Relaxed surfaces of CsBiTe2 (P63/mmc)

Miller indices refer to the conventional cell with roughly a = 4.6 Å, c = 17.9 Å. A slab's termination, or an adsorbate's site, needn't be the most stable one. Unless it was free, the lattice is the bulk crystal's, which may come from another functional.

A (10-10) slab (6 Bi, 6 Cs and 12 Te atoms), relaxed in r2SCAN+rVV10 with the first 8 atoms held:
24
Lattice="4.5715 0 0 0 17.8112 0 0 0 29.5767" pbc="T T F"
Cs 2.286 4.453 13.469
Te 2.286 10.648 13.469
Te 2.286 16.069 13.469
Bi 0 0 14.788
Bi 0 8.906 14.788
Te 2.286 1.742 16.108
Te 2.286 7.164 16.108
Cs 2.286 13.358 16.108
Cs 2.286 13.358 8.121
Te 0 10.674 9.531
Te 0 16.043 9.531
Bi 2.286 9.111 10.969
Bi 2.286 17.606 10.969
Cs 0 13.358 12.128
Te 0 1.706 12.179
Te 0 7.199 12.179
Cs 0 4.453 17.449
Te 0 10.612 17.398
Te 0 16.105 17.398
Bi 2.286 0.205 18.608
Bi 2.286 8.701 18.608
Te 0 1.769 20.046
Te 0 7.137 20.046
Cs 2.286 4.453 21.455

A (10-13) slab (16 Bi, 16 Cs and 32 Te atoms), relaxed in r2SCAN+rVV10:
64
Lattice="9.143 0 0 2.2857 21.408 0 0 0 29.5554" pbc="T T F"
Bi 2.281 21.366 8.69
Cs 2.278 4.625 9.424
Cs 6.866 4.614 9.431
Te 2.284 18.58 9.43
Te 6.856 18.52 9.456
Te 4.559 11.802 9.732
Te 9.155 11.8 9.736
Cs 2.288 14.895 9.78
Cs 6.86 14.873 9.949
Te 4.578 7.452 10.011
Te 9.137 7.461 10.006
Te 2.3 0.836 10.149
Te 6.838 0.83 10.16
Bi 2.288 9.795 10.179
Bi 6.857 9.778 10.163
Bi 4.737 19.18 11.456
Bi 8.975 19.179 11.457
Te 4.526 16.352 12.648
Te 9.188 16.349 12.65
Cs 9.145 2.097 12.811
Cs 4.566 2.186 12.768
Bi 4.574 7.267 13.035
Bi 9.141 7.279 13.033
Te 2.288 9.551 13.107
Te 6.854 9.565 13.082
Te 2.279 5.171 13.217
Te 6.864 5.164 13.224
Cs 4.544 12.639 13.377
Cs 9.174 12.635 13.381
Te 6.855 19.954 13.564
Te 2.285 19.933 13.657
Bi 2.285 17.145 14.724
Bi 6.858 16.886 14.831
Te 6.858 14.098 15.899
Te 2.288 14.076 15.992
Cs 4.599 21.391 16.178
Cs 9.112 21.395 16.174
Te 4.578 7.452 16.338
Te 9.136 7.458 16.331
Te 4.569 3.071 16.449
Te 9.146 3.057 16.473
Bi 6.86 5.343 16.523
Bi 2.283 5.355 16.521
Cs 6.856 10.525 16.745
Cs 2.291 10.436 16.788
Te 4.617 17.678 16.907
Te 9.097 17.681 16.905
Bi 4.406 14.85 18.1
Bi 9.311 14.851 18.099
Bi 4.57 2.828 19.376
Bi 9.143 2.844 19.392
Te 4.557 11.787 19.407
Te 9.162 11.792 19.396
Te 2.279 5.17 19.545
Te 6.863 5.161 19.549
Cs 2.283 19.157 19.606
Te 2.298 0.82 19.823
Te 6.845 0.822 19.82
Cs 6.855 19.136 19.776
Cs 4.579 7.997 20.132
Cs 9.134 8.008 20.125
Te 2.287 15.51 20.099
Te 6.859 15.451 20.125
Bi 6.862 12.664 20.866

A (10-12) slab (6 Bi, 6 Cs and 12 Te atoms), relaxed in r2SCAN+rVV10:
24
Lattice="4.5715 0 0 0 19.4919 0 0 0 27.4423" pbc="T T F"
Te 0 13.791 8.236
Cs 0 10.157 9.122
Te 2.286 7.014 9.619
Bi 2.286 14.416 10.123
Bi 0 5.084 10.394
Cs 0 19.275 10.441
Te 2.286 2.769 10.652
Te 2.286 11.972 11.78
Te 0 15.772 12.129
Cs 2.286 8.478 13.057
Te 0 5.457 13.34
Bi 2.286 3.313 13.721
Bi 0 13.059 13.721
Te 0 1.169 14.102
Cs 2.286 17.64 14.385
Te 0 10.346 15.313
Te 2.286 14.146 15.662
Te 2.286 3.857 16.79
Bi 0 1.542 17.048
Cs 0 6.843 17.002
Bi 2.286 11.702 17.319
Te 2.286 19.104 17.823
Cs 0 15.961 18.32
Te 0 12.327 19.207

A (10-11) slab (12 Bi, 12 Cs and 24 Te atoms), relaxed in r2SCAN+rVV10 with the first 18 atoms held:
48
Lattice="9.143 0 0 2.2857 18.2459 0 0 0 27.9741" pbc="T T F"
Bi 4.571 17.387 12.055
Bi 9.143 17.387 12.055
Cs 2.286 12.754 12.377
Cs 6.857 12.754 12.377
Te 4.571 9.821 13.077
Te 9.143 9.821 13.077
Te 4.571 0.555 13.721
Te 9.143 0.555 13.721
Bi 2.286 7.834 13.987
Bi 6.857 7.834 13.987
Te 4.571 15.114 14.253
Te 9.143 15.114 14.253
Te 4.571 5.848 14.897
Te 9.143 5.848 14.897
Cs 2.286 2.915 15.597
Cs 6.857 2.915 15.597
Bi 2.286 16.528 15.919
Bi 6.857 16.528 15.919
Cs 4.654 13.608 8.383
Cs 9.048 13.621 8.407
Bi 9.15 0.115 8.671
Te 6.855 10.698 9.214
Te 2.281 10.766 9.231
Te 2.315 1.313 9.816
Te 6.829 1.303 9.787
Bi 4.564 8.888 10.297
Bi 9.15 8.901 10.291
Te 2.293 15.918 10.315
Te 6.836 15.902 10.461
Te 6.856 6.782 11.046
Te 2.282 6.766 11.055
Cs 4.577 3.829 11.397
Cs 9.132 3.775 11.464
Cs 9.154 11.894 16.51
Cs 4.566 11.84 16.577
Te 2.286 8.887 16.928
Te 6.861 8.902 16.919
Te 4.593 18.012 17.514
Bi 4.579 6.781 17.677
Bi 9.136 6.768 17.683
Te 9.136 17.997 17.659
Te 2.314 14.365 18.187
Te 6.828 14.356 18.158
Te 6.862 4.903 18.743
Te 2.288 4.971 18.76
Bi 9.136 15.554 19.303
Cs 9.238 2.047 19.567
Cs 4.489 2.061 19.591

A (21-30) slab (14 Bi, 14 Cs and 28 Te atoms), relaxed in r2SCAN+rVV10 with the first 24 atoms held:
56
Lattice="12.095 0 0 0 17.8112 0 0 0 27.3534" pbc="T T F"
Cs 8.639 4.453 11.682
Te 8.639 10.648 11.682
Te 8.639 16.069 11.682
Bi 11.231 0 12.18
Bi 11.231 8.906 12.18
Te 1.728 1.742 12.679
Te 1.728 7.164 12.679
Cs 1.728 13.358 12.679
Cs 4.32 4.453 13.178
Te 4.32 10.648 13.178
Te 4.32 16.069 13.178
Bi 6.911 0 13.677
Bi 6.911 8.906 13.677
Te 9.503 1.742 14.175
Te 9.503 7.164 14.175
Cs 9.503 13.358 14.175
Cs 0 4.453 14.674
Te 0 10.648 14.674
Te 0 16.069 14.674
Bi 2.592 0 15.173
Bi 2.592 8.906 15.173
Te 5.184 1.742 15.672
Te 5.184 7.164 15.672
Cs 5.184 13.358 15.672
Cs 2.711 13.358 7.909
Te 5.138 10.579 8.673
Te 5.138 16.138 8.673
Cs 10.271 13.358 9.339
Bi 7.719 0.138 9.609
Bi 7.719 8.767 9.609
Te 10.292 1.699 9.786
Te 10.292 7.207 9.786
Cs 0.822 4.453 9.904
Te 0.798 10.741 10.172
Te 0.798 15.976 10.172
Bi 3.371 9.324 10.701
Bi 3.371 17.393 10.701
Cs 5.95 13.358 11.021
Te 5.967 1.743 11.27
Te 5.967 7.162 11.27
Te 7.856 10.649 16.084
Te 7.856 16.068 16.084
Cs 7.873 4.453 16.333
Bi 10.452 0.418 16.652
Bi 10.452 8.487 16.652
Te 0.93 1.835 17.181
Te 0.93 7.07 17.181
Cs 0.906 13.358 17.45
Te 3.531 10.605 17.567
Te 3.531 16.112 17.567
Bi 6.104 9.044 17.744
Bi 6.104 17.673 17.744
Cs 3.552 4.453 18.015
Te 8.685 1.673 18.68
Te 8.685 7.232 18.68
Cs 11.112 4.453 19.445

A (20-21) slab (12 Bi, 12 Cs and 24 Te atoms), relaxed in r2SCAN+rVV10 with the first 25 atoms held:
48
Lattice="4.5715 0 0 2.2857 35.8417 0 0 0 30.836" pbc="T T F"
Cs 4.571 30.396 12.481
Bi 4.571 7.976 12.645
Cs 2.286 21.399 12.809
Te 2.286 0.711 13.165
Te 2.286 27.556 13.493
Bi 4.571 16.828 13.629
Te 2.286 6.099 13.764
Te 2.286 32.944 14.092
Cs 2.286 12.256 14.449
Bi 4.571 25.679 14.613
Cs 4.571 3.259 14.776
Te 2.286 18.413 15.133
Te 4.571 9.416 15.461
Bi 4.571 34.53 15.596
Te 2.286 23.802 15.732
Te 4.571 14.805 16.06
Cs 2.286 29.958 16.416
Bi 2.286 7.539 16.58
Cs 4.571 20.962 16.744
Te 4.571 0.274 17.1
Te 4.571 27.118 17.428
Bi 2.286 16.39 17.564
Te 4.571 5.662 17.699
Te 4.571 32.507 18.027
Cs 4.571 11.819 18.383
Te 4.571 15.759 8.276
Cs 2.286 30.841 8.454
Te 4.571 28.04 9.595
Bi 2.286 16.951 9.847
Cs 4.571 12.56 10.147
Te 4.571 33.351 10.189
Bi 2.286 26.317 10.836
Te 4.571 18.806 11.435
Te 2.286 9.745 11.518
Te 4.571 24.292 11.846
Bi 2.286 34.751 11.773
Te 2.286 15.119 12.165
Bi 2.286 25.063 18.384
Cs 2.286 2.814 18.729
Te 4.571 17.823 19.142
Te 2.286 8.994 19.346
Bi 2.286 34.295 19.406
Te 4.571 23.326 19.629
Bi 4.571 6.914 20.343
Cs 2.286 20.469 20.669
Te 4.571 35.705 21.015
Te 2.286 5.233 21.616
Cs 4.571 2.351 22.687

A (20-23) slab (12 Bi, 12 Cs and 24 Te atoms), relaxed in r2SCAN+rVV10 with the first 17 atoms held:
48
Lattice="4.5715 0 0 2.2857 37.5502 0 0 0 29.6067" pbc="T T F"
Bi 4.571 5.944 13.041
Te 2.286 3.874 13.742
Cs 2.286 29.152 13.824
Te 4.571 16.88 13.905
Bi 4.571 33.794 13.98
Cs 4.571 0.885 14.137
Te 2.286 13.157 14.055
Te 4.571 26.163 14.218
Bi 2.286 24.093 14.919
Te 4.571 22.023 15.62
Cs 2.286 9.751 15.702
Te 2.286 35.029 15.783
Bi 4.571 14.392 15.858
Te 4.571 31.306 15.933
Cs 2.286 19.034 16.015
Te 4.571 6.762 16.096
Bi 2.286 4.692 16.797
Cs 2.286 12.278 8.141
Te 4.571 33.961 8.436
Te 4.571 9.273 8.603
Bi 2.286 7.368 9.51
Cs 4.571 30.459 9.706
Te 4.571 5.118 10.027
Cs 2.286 2.141 10.203
Te 4.571 14.446 10.262
Bi 2.286 34.751 10.262
Te 2.286 27.378 10.482
Bi 4.571 25.501 11.354
Cs 4.571 11.052 11.92
Te 2.286 23.227 11.912
Cs 4.571 20.308 12.034
Te 4.571 36.319 12.111
Bi 2.286 15.406 12.172
Te 2.286 32.481 12.156
Te 2.286 8.054 12.355
Te 4.571 2.719 17.538
Te 4.571 11.987 17.587
Te 2.286 15.734 17.63
Cs 4.571 27.981 17.832
Bi 2.286 32.851 17.773
Te 2.286 25.003 17.891
Cs 4.571 37.251 18.274
Bi 4.571 22.733 18.469
Te 2.286 20.85 19.327
Bi 2.286 13.456 19.524
Te 4.571 33.735 19.55
Cs 4.571 17.812 20.132
Te 4.571 14.317 21.299

A (11-21) slab (20 Bi, 20 Cs and 40 Te atoms), relaxed in r2SCAN+rVV10:
80
Lattice="15.8361 0 0 3.959 17.9573 0 0 0 27.7157" pbc="T T F"
Te 10.632 1.805 8.338
Cs 5.322 4.544 8.337
Cs 13.143 4.549 8.295
Te 2.742 1.692 8.475
Bi 0.286 0.209 8.65
Te 2.596 7.149 9.057
Te 10.494 7.184 9.114
Cs 18.384 13.19 9.431
Cs 10.658 13.274 9.395
Te 5.3 10.528 9.474
Te 13.294 10.531 9.55
Bi 8.004 8.762 9.717
Bi 15.842 8.773 9.728
Te 5.207 15.951 10.222
Te 13.039 15.981 10.315
Bi 15.353 17.906 10.318
Te 6.504 1.51 10.619
Te 14.559 1.513 10.691
Bi 3.996 0.028 10.779
Cs 9.279 4.089 10.911
Cs 1.423 4.185 10.982
Bi 3.99 8.594 11.347
Te 6.594 6.791 11.382
Te 14.489 6.767 11.399
Bi 11.916 8.598 11.507
Te 9.296 10.333 11.848
Te 17.188 10.271 11.866
Cs 6.553 12.905 12.004
Cs 14.487 12.967 12.128
Te 17.193 15.521 12.401
Te 9.272 15.645 12.501
Bi 11.819 17.446 12.634
Bi 19.558 17.223 12.741
Te 10.561 1.113 12.938
Te 2.581 1.176 13.079
Cs 5.229 3.794 13.281
Cs 13.13 3.79 13.26
Te 10.558 6.538 13.617
Te 2.62 6.524 13.671
Bi 15.901 8.192 13.862
Bi 7.853 8.311 13.854
Te 5.298 9.979 14.045
Te 13.196 9.965 14.099
Cs 18.526 12.709 14.435
Cs 10.624 12.712 14.456
Te 5.337 15.326 14.637
Te 13.194 15.389 14.778
Bi 8.155 17.237 14.975
Bi 15.895 17.014 15.082
Te 14.482 0.858 15.215
Te 6.561 0.982 15.315
Cs 9.267 3.535 15.588
Cs 1.366 3.598 15.712
Te 6.566 6.232 15.85
Te 14.458 6.17 15.867
Bi 11.838 7.904 16.209
Te 9.265 9.736 16.317
Te 17.16 9.712 16.333
Bi 3.928 7.909 16.369
Cs 6.495 12.317 16.734
Cs 14.475 12.414 16.805
Bi 3.922 16.475 16.936
Te 9.195 14.99 17.025
Te 17.25 14.993 17.097
Te 10.715 0.521 17.401
Bi 12.36 16.554 17.398
Te 2.711 0.551 17.494
Bi 7.912 7.729 17.988
Bi 15.75 7.741 17.999
Te 2.618 5.974 18.242
Te 10.46 5.972 18.165
Cs 13.096 3.228 18.321
Cs 5.37 3.312 18.285
Te 13.261 9.319 18.602
Te 5.322 9.354 18.659
Bi 7.632 16.294 19.066
Te 5.176 14.811 19.241
Cs 10.611 11.954 19.421
Cs 18.432 11.959 19.379
Te 13.122 14.698 19.378
